Relaxed structures from a DFT study of the Ga vacancy at the Ga core of the 30° Shockley partial in GaAs (F-43m)

They can include metastable forms and reference structures, such as a clean host or a free molecule. Learned potentials proposed many of the starting structures, and made any amorphous part.

The defect in the dipole's cell (As288Ga287, net moment 1 μB), relaxed in r2SCAN:
575
Lattice="21.4436 -19.6645 0.9696 20.3312 19.6645 -0.8532 0 0 16.0337" pbc="T T T"
As 12.492 9.415 -0.357
Ga 28.729 10.204 -0.285
As 17.195 6.138 -0.18
Ga 26.463 6.931 -0.197
As 19.487 9.398 -0.166
As 26.428 9.382 -0.209
Ga 14.824 10.23 -0.235
Ga 21.805 10.208 -0.159
As 14.845 12.694 -0.215
Ga 24.113 13.475 -0.156
As 21.92 2.85 -0.059
Ga 17.263 3.686 -0.111
Ga 24.228 3.664 -0.079
As 24.156 6.118 -0.144
Ga 19.517 6.945 -0.147
As 21.802 12.663 -0.13
Ga 17.179 13.5 -0.14
As 24.135 15.93 -0.085
As 17.236 15.956 -0.058
Ga 19.57 16.78 -0.031
As 12.97 -0.458 0.143
As 19.734 -0.413 0.077
Ga 15.215 0.415 0.058
Ga 22.041 0.398 0.067
Ga 29.182 0.416 0.138
Ga 12.987 -2.92 0.286
Ga 26.88 -2.844 0.267
As 29.294 -6.927 0.409
As 31.624 -3.552 0.429
Ga 10.73 -6.311 0.465
Ga 31.613 -6.034 0.507
As 10.757 -3.901 0.472
As 8.395 -7.023 0.593
Ga 6.099 -2.905 0.713
Ga 33.962 -2.681 0.805
As 6.137 -0.43 0.853
Ga 3.898 0.442 0.956
As 41.206 -0.42 1.092
As 33.989 -0.191 1.119
Ga 38.911 0.415 1.15
As 4.22 2.884 1.195
Ga 6.582 3.687 1.262
Ga 34.469 3.746 1.448
As 6.638 6.145 1.367
As 34.533 6.191 1.512
As 32.286 2.727 1.62
Ga 8.982 6.934 1.558
Ga 11.326 10.266 1.62
As 11.428 2.809 1.683
As 13.689 6.135 1.724
Ga 29.927 6.958 1.674
As 29.9 9.406 1.696
As 9.581 -0.625 1.76
Ga 13.744 3.677 1.801
Ga 27.692 3.672 1.848
As 27.628 6.128 1.797
Ga 16.016 6.953 1.808
As 15.997 9.412 1.781
As 22.961 9.387 1.841
Ga 18.324 10.219 1.835
Ga 25.272 10.197 1.803
As 25.262 12.649 1.829
As 25.394 2.847 1.926
As 18.435 2.859 1.917
Ga 20.749 3.671 1.93
As 20.681 6.124 1.866
Ga 22.995 6.934 1.857
As 18.335 12.676 1.864
Ga 20.656 13.489 1.885
Ga 23.022 16.773 1.948
Ga 25.552 0.39 2.039
As 20.705 15.945 1.962
As 16.28 -0.415 2.118
As 23.239 -0.419 2.069
Ga 11.765 0.395 2.075
Ga 18.58 0.409 2.078
As 18.734 -16.784 2.188
Ga 21.045 -15.955 2.162
As 21.11 -13.499 2.242
As 21.048 -3.683 2.197
Ga 16.41 -2.869 2.219
Ga 23.363 -2.87 2.203
As 30.483 -0.23 2.162
Ga 16.507 -12.672 2.295
Ga 23.43 -12.68 2.256
As 16.504 -10.221 2.326
As 23.454 -10.223 2.288
Ga 18.813 -9.404 2.285
Ga 25.779 -9.405 2.334
As 18.79 -6.951 2.272
As 25.777 -6.947 2.313
Ga 14.156 -6.162 2.348
Ga 21.104 -6.136 2.259
As 14.117 -3.707 2.305
As 28.083 -3.653 2.301
Ga 30.375 -2.674 2.348
Ga 28.104 -6.111 2.386
Ga 9.556 -3.014 2.403
As 30.449 -10.254 2.487
Ga 11.877 -9.45 2.459
As 11.862 -7.006 2.49
As 32.782 -6.921 2.538
Ga 7.235 -6.21 2.609
Ga 35.112 -6.104 2.731
As 7.251 -3.764 2.662
Ga 7.491 0.412 2.74
As 35.151 -3.629 2.793
Ga 37.51 -2.861 2.912
As 2.828 -0.426 2.966
Ga 0.543 0.421 3.02
As 37.665 -0.399 3.104
Ga 35.355 0.463 3.061
As 7.797 2.826 3.255
As 35.618 2.905 3.422
Ga 33.378 6.964 3.538
Ga 10.171 3.588 3.608
Ga 31.103 3.677 3.564
As 10.165 6.074 3.595
As 31.081 6.141 3.651
Ga 12.493 6.937 3.701
As 12.492 9.413 3.65
Ga 28.74 10.209 3.712
As 14.929 2.855 3.849
As 17.19 6.13 3.828
Ga 26.467 6.94 3.802
As 19.488 9.397 3.841
As 26.433 9.392 3.797
Ga 14.819 10.241 3.766
Ga 21.807 10.209 3.849
As 14.832 12.712 3.781
Ga 28.95 0.366 3.916
As 28.826 2.843 3.855
As 21.921 2.852 3.944
Ga 17.255 3.675 3.9
Ga 24.226 3.666 3.917
As 24.161 6.121 3.86
Ga 19.513 6.941 3.862
As 21.814 12.667 3.876
Ga 17.168 13.503 3.863
Ga 24.129 13.484 3.85
As 24.179 15.943 3.92
As 17.218 15.961 3.941
Ga 19.55 16.781 3.974
As 19.771 -0.418 4.073
As 26.657 -0.429 4.095
Ga 15.059 0.41 4.091
Ga 22.068 0.4 4.056
As 22.186 -16.782 4.16
Ga 17.59 -15.953 4.209
Ga 24.514 -15.953 4.176
As 17.577 -3.692 4.22
As 24.535 -3.692 4.233
Ga 19.88 -2.87 4.191
As 12.734 -0.437 4.198
As 17.644 -13.497 4.286
As 24.585 -13.498 4.263
Ga 19.954 -12.678 4.254
Ga 26.916 -12.685 4.33
As 19.967 -10.223 4.287
Ga 15.346 -9.423 4.342
Ga 22.284 -9.408 4.288
As 15.325 -6.972 4.336
As 22.267 -6.955 4.273
Ga 17.629 -6.145 4.278
Ga 24.588 -6.144 4.3
Ga 12.94 -2.887 4.298
Ga 26.855 -2.873 4.26
As 13.046 -10.26 4.428
As 26.949 -10.224 4.352
As 29.292 -6.936 4.417
As 31.628 -3.593 4.408
Ga 29.282 -9.407 4.464
Ga 10.671 -6.149 4.481
Ga 31.618 -6.07 4.512
As 10.637 -3.668 4.495
As 8.386 -7.005 4.597
Ga 6.169 -2.908 4.715
Ga 33.984 -2.859 4.822
As 6.414 -0.442 4.811
Ga 4.087 0.414 4.928
As 34.27 -0.402 5.138
As 41.114 -0.418 5.096
Ga 38.814 0.424 5.143
As 4.25 2.871 5.193
Ga 6.598 3.676 5.256
As 6.647 6.137 5.364
Ga 34.532 3.753 5.464
As 34.529 6.192 5.534
Ga 32.167 0.636 5.571
Ga 8.987 6.93 5.559
Ga 11.326 10.256 5.63
As 11.388 2.786 5.715
As 32.21 3.021 5.654
As 13.678 6.117 5.737
Ga 29.919 6.951 5.675
As 29.9 9.401 5.693
Ga 13.726 3.653 5.819
Ga 27.669 3.679 5.843
As 27.62 6.13 5.803
Ga 16.008 6.945 5.813
As 15.992 9.407 5.782
As 22.96 9.384 5.849
Ga 18.321 10.215 5.839
Ga 25.27 10.192 5.811
As 25.257 12.642 5.843
As 18.441 2.859 5.923
As 25.376 2.85 5.933
Ga 20.754 3.67 5.937
As 20.683 6.123 5.873
Ga 22.997 6.931 5.863
As 18.335 12.674 5.862
Ga 20.657 13.489 5.885
Ga 23.027 16.779 5.938
As 20.709 15.946 5.954
As 16.305 -0.421 6.065
As 23.197 -0.425 6.091
As 30.087 -0.426 6.056
Ga 18.598 0.409 6.05
Ga 25.488 0.398 6.068
As 18.714 -16.784 6.2
Ga 21.032 -15.955 6.172
As 21.039 -3.688 6.212
Ga 16.411 -2.874 6.212
Ga 23.352 -2.876 6.215
As 21.101 -13.5 6.251
Ga 16.503 -12.669 6.307
Ga 23.421 -12.678 6.266
As 16.501 -10.22 6.341
As 23.448 -10.223 6.296
Ga 18.811 -9.406 6.297
Ga 25.775 -9.411 6.345
As 18.786 -6.953 6.287
As 25.769 -6.954 6.322
Ga 14.16 -6.167 6.341
Ga 21.098 -6.14 6.272
As 14.119 -3.713 6.283
As 28.064 -3.675 6.311
Ga 11.629 0.384 6.272
Ga 11.876 -9.456 6.43
As 11.864 -7.013 6.429
Ga 28.097 -6.134 6.397
Ga 30.407 -2.861 6.373
As 30.449 -10.259 6.494
As 32.784 -6.934 6.553
Ga 7.229 -6.223 6.627
Ga 9.524 -3.013 6.62
As 7.226 -3.781 6.708
Ga 35.12 -6.134 6.76
As 35.158 -3.67 6.846
Ga 37.513 -2.876 6.928
As 2.854 -0.417 6.896
Ga 7.353 0.432 6.94
Ga 0.559 0.421 6.962
As 37.662 -0.412 7.148
As 9.518 -0.619 7.25
Ga 35.365 0.454 7.259
As 7.761 2.851 7.283
As 35.598 2.904 7.464
Ga 10.15 3.604 7.631
As 10.155 6.083 7.607
Ga 33.374 6.994 7.561
Ga 31.052 3.753 7.715
As 31.066 6.192 7.681
Ga 12.489 6.936 7.711
As 12.493 9.409 7.66
Ga 28.731 10.198 7.715
As 17.195 6.139 7.835
Ga 26.462 6.931 7.819
As 19.486 9.398 7.849
As 26.428 9.381 7.806
Ga 14.826 10.224 7.777
As 14.848 12.686 7.795
As 14.951 2.854 7.857
As 28.796 2.878 7.866
Ga 17.265 3.686 7.906
Ga 24.223 3.665 7.936
As 24.155 6.118 7.872
Ga 19.518 6.944 7.869
Ga 21.805 10.207 7.857
As 21.802 12.662 7.884
Ga 17.181 13.494 7.87
Ga 24.113 13.474 7.859
As 24.134 15.929 7.929
As 17.242 15.95 7.944
Ga 28.928 0.436 8.033
As 21.917 2.85 7.958
Ga 19.574 16.78 7.977
As 19.729 -0.415 8.093
As 26.654 -0.424 8.083
Ga 15.219 0.415 8.076
Ga 22.033 0.398 8.081
As 22.192 -16.785 8.156
Ga 17.581 -15.956 8.225
Ga 24.522 -15.957 8.172
As 17.561 -3.685 8.231
As 24.534 -3.691 8.24
Ga 19.867 -2.867 8.202
As 12.972 -0.458 8.16
As 17.637 -13.5 8.298
As 24.587 -13.502 8.262
Ga 19.949 -12.682 8.265
Ga 26.921 -12.698 8.332
As 19.967 -10.227 8.296
Ga 22.283 -9.411 8.298
As 15.312 -6.96 8.348
As 22.267 -6.957 8.282
Ga 17.619 -6.139 8.289
Ga 24.588 -6.145 8.31
Ga 12.988 -2.92 8.303
Ga 26.854 -2.873 8.279
As 13.028 -10.222 8.439
As 26.949 -10.234 8.36
Ga 15.337 -9.412 8.354
As 29.29 -6.944 8.43
Ga 29.282 -9.416 8.473
Ga 10.731 -6.313 8.48
Ga 31.621 -6.085 8.528
As 10.758 -3.902 8.488
As 31.641 -3.606 8.452
As 8.396 -7.027 8.601
Ga 6.099 -2.908 8.728
Ga 33.999 -2.806 8.859
As 6.137 -0.432 8.865
Ga 3.897 0.44 8.965
As 41.201 -0.42 9.085
Ga 38.906 0.417 9.135
As 34.139 -0.359 9.241
As 4.221 2.882 9.209
Ga 6.583 3.685 9.278
As 6.637 6.142 9.384
Ga 34.486 3.751 9.51
As 34.528 6.191 9.543
Ga 8.982 6.929 9.575
Ga 11.327 10.253 9.641
As 11.429 2.809 9.7
As 32.19 2.988 9.696
As 13.689 6.134 9.742
Ga 29.905 6.997 9.699
As 29.893 9.433 9.709
As 9.58 -0.626 9.777
Ga 13.745 3.677 9.819
As 27.622 6.131 9.819
Ga 16.017 6.953 9.824
As 15.997 9.411 9.798
Ga 25.274 10.195 9.821
As 25.262 12.648 9.846
As 18.438 2.86 9.936
Ga 27.676 3.676 9.901
As 20.683 6.124 9.884
Ga 22.998 6.933 9.878
As 22.963 9.387 9.858
Ga 18.324 10.218 9.85
As 18.334 12.674 9.879
Ga 20.656 13.489 9.899
As 30.032 -0.413 10.043
As 25.382 2.851 9.951
Ga 20.753 3.671 9.952
As 20.704 15.945 9.975
Ga 23.021 16.773 9.962
As 16.285 -0.413 10.138
As 23.213 -0.423 10.095
Ga 11.764 0.394 10.092
Ga 18.587 0.411 10.101
Ga 25.509 0.399 10.083
As 18.729 -16.787 10.202
Ga 21.042 -15.958 10.175
As 21.042 -3.686 10.216
Ga 16.411 -2.866 10.237
Ga 23.356 -2.874 10.226
As 21.106 -13.503 10.258
Ga 16.5 -12.668 10.319
Ga 23.426 -12.685 10.272
As 16.502 -10.218 10.345
As 23.448 -10.229 10.305
Ga 18.811 -9.405 10.303
As 18.788 -6.952 10.29
As 25.764 -6.96 10.33
Ga 21.1 -6.138 10.278
As 14.118 -3.704 10.322
As 28.047 -3.685 10.324
Ga 25.773 -9.416 10.352
Ga 14.157 -6.158 10.366
Ga 28.09 -6.14 10.407
Ga 9.555 -3.016 10.418
Ga 30.366 -2.83 10.373
Ga 32.168 0.648 10.414
As 30.448 -10.26 10.506
Ga 11.878 -9.444 10.479
As 11.863 -7.001 10.507
As 32.791 -6.938 10.565
Ga 7.237 -6.216 10.623
As 7.251 -3.768 10.677
Ga 35.132 -6.145 10.762
As 35.188 -3.689 10.838
Ga 7.488 0.41 10.756
Ga 37.543 -2.886 10.931
As 2.829 -0.426 10.973
Ga 0.545 0.422 11.023
As 37.785 -0.432 11.126
Ga 35.503 0.375 11.207
As 7.796 2.824 11.272
As 35.623 2.859 11.452
Ga 10.17 3.586 11.626
As 10.164 6.072 11.613
Ga 33.383 6.987 11.573
Ga 31.091 3.84 11.718
As 31.057 6.254 11.697
Ga 12.492 6.935 11.721
As 12.492 9.411 11.674
Ga 28.739 10.213 11.739
As 17.19 6.132 11.846
Ga 26.47 6.939 11.834
As 26.434 9.392 11.818
Ga 14.823 10.231 11.792
As 14.839 12.695 11.817
As 14.93 2.856 11.867
As 28.85 2.857 11.886
Ga 17.256 3.676 11.919
As 24.164 6.12 11.883
Ga 19.514 6.942 11.88
As 19.488 9.398 11.859
Ga 21.808 10.211 11.866
As 21.813 12.668 11.893
Ga 17.174 13.493 11.886
Ga 24.128 13.485 11.867
As 24.177 15.944 11.937
As 21.926 2.853 11.969
Ga 24.231 3.665 11.955
As 17.23 15.947 11.97
Ga 19.558 16.776 11.995
As 19.779 -0.414 12.1
As 26.644 -0.423 12.121
Ga 15.06 0.412 12.109
Ga 22.079 0.402 12.099
Ga 28.933 0.379 12.089
As 22.187 -16.783 12.171
Ga 17.581 -15.96 12.226
Ga 24.515 -15.953 12.189
As 17.58 -3.687 12.238
Ga 19.883 -2.866 12.212
As 12.734 -0.436 12.215
As 17.643 -13.502 12.303
As 24.586 -13.498 12.279
Ga 19.952 -12.681 12.272
Ga 26.917 -12.684 12.347
As 19.967 -10.225 12.304
Ga 22.283 -9.409 12.306
As 22.266 -6.954 12.291
Ga 17.633 -6.139 12.296
Ga 24.587 -6.143 12.32
As 24.533 -3.691 12.252
Ga 12.94 -2.885 12.315
Ga 26.853 -2.868 12.298
As 13.053 -10.242 12.448
As 26.951 -10.223 12.37
Ga 15.351 -9.41 12.362
As 15.329 -6.962 12.354
As 29.298 -6.932 12.436
As 31.658 -3.578 12.438
Ga 29.285 -9.404 12.482
Ga 10.671 -6.145 12.499
Ga 31.627 -6.059 12.528
As 10.637 -3.665 12.512
As 8.386 -7.002 12.618
Ga 6.167 -2.91 12.731
Ga 34.045 -2.833 12.847
As 6.409 -0.444 12.827
Ga 4.08 0.414 12.944
Ga 32.277 0.634 12.906
As 41.161 -0.424 13.117
As 34.421 -0.426 13.248
Ga 38.881 0.422 13.176
As 4.248 2.872 13.209
Ga 6.597 3.676 13.272
As 6.648 6.139 13.381
Ga 34.527 3.744 13.491
As 34.543 6.188 13.549
Ga 8.987 6.934 13.577
Ga 11.325 10.269 13.648
As 11.387 2.786 13.732
As 32.246 2.97 13.655
Ga 29.914 6.98 13.737
As 29.897 9.423 13.733
Ga 13.725 3.653 13.836
As 13.678 6.117 13.755
As 27.627 6.124 13.831
Ga 16.009 6.944 13.834
As 15.994 9.404 13.807
Ga 25.27 10.194 13.831
As 18.441 2.86 13.942
Ga 27.699 3.665 13.888
As 20.683 6.125 13.891
Ga 22.997 6.933 13.884
As 22.96 9.386 13.867
Ga 18.322 10.215 13.86
As 25.256 12.644 13.861
As 18.336 12.672 13.888
Ga 20.658 13.489 13.905
As 25.397 2.849 13.964
Ga 20.754 3.672 13.958
As 20.71 15.946 13.979
Ga 23.027 16.78 13.959
As 16.305 -0.419 14.084
As 23.237 -0.416 14.13
As 30.277 -0.331 14.055
Ga 18.598 0.41 14.072
Ga 25.548 0.397 14.139
As 18.726 -16.781 14.212
Ga 21.038 -15.952 14.185
As 21.047 -3.681 14.23
Ga 16.412 -2.872 14.229
Ga 23.361 -2.868 14.24
As 21.107 -13.497 14.267
Ga 16.508 -12.664 14.324
Ga 23.425 -12.674 14.282
As 23.453 -10.218 14.313
Ga 18.815 -9.4 14.315
As 18.791 -6.948 14.304
As 25.778 -6.944 14.338
Ga 21.103 -6.134 14.29
As 14.12 -3.709 14.3
As 28.084 -3.651 14.327
Ga 11.627 0.384 14.289
As 16.508 -10.214 14.357
Ga 25.779 -9.402 14.362
As 11.865 -7.005 14.448
Ga 14.161 -6.163 14.359
Ga 28.106 -6.111 14.411
Ga 30.413 -2.769 14.369
As 30.45 -10.254 14.512
Ga 11.877 -9.447 14.451
As 32.782 -6.917 14.576
Ga 7.229 -6.223 14.648
Ga 9.523 -3.012 14.637
As 7.225 -3.781 14.726
Ga 35.119 -6.124 14.787
As 35.161 -3.663 14.883
As 2.86 -0.417 14.923
Ga 37.519 -2.874 14.952
Ga 0.567 0.423 14.997
Ga 7.348 0.431 14.957
As 37.752 -0.42 15.174
As 9.515 -0.618 15.267
Ga 35.464 0.413 15.334
As 7.759 2.852 15.3
As 35.637 2.892 15.467
Ga 10.148 3.606 15.647
As 10.155 6.085 15.623
Ga 33.376 6.995 15.568
Ga 31.147 3.676 15.741
As 31.093 6.146 15.702
Ga 12.488 6.94 15.728
As 14.95 2.854 15.874
As 28.859 2.858 15.891
As 26.814 -0.394 16.124
As 22.192 -16.782 16.174
Ga 24.522 -15.955 16.19
Ga 17.592 -15.949 16.238
As 17.563 -3.683 16.248
Ga 19.87 -2.865 16.219
As 17.652 -13.494 16.311
As 24.589 -13.499 16.279
Ga 19.959 -12.675 16.282
Ga 26.923 -12.692 16.349
As 19.975 -10.219 16.313
Ga 22.29 -9.401 16.315
As 22.278 -6.947 16.299
Ga 17.621 -6.137 16.306
Ga 24.6 -6.129 16.327
As 24.556 -3.675 16.256
As 26.953 -10.227 16.376
Ga 15.341 -9.411 16.369
As 15.314 -6.959 16.365
As 13.032 -10.22 16.454
Ga 29.284 -9.402 16.488
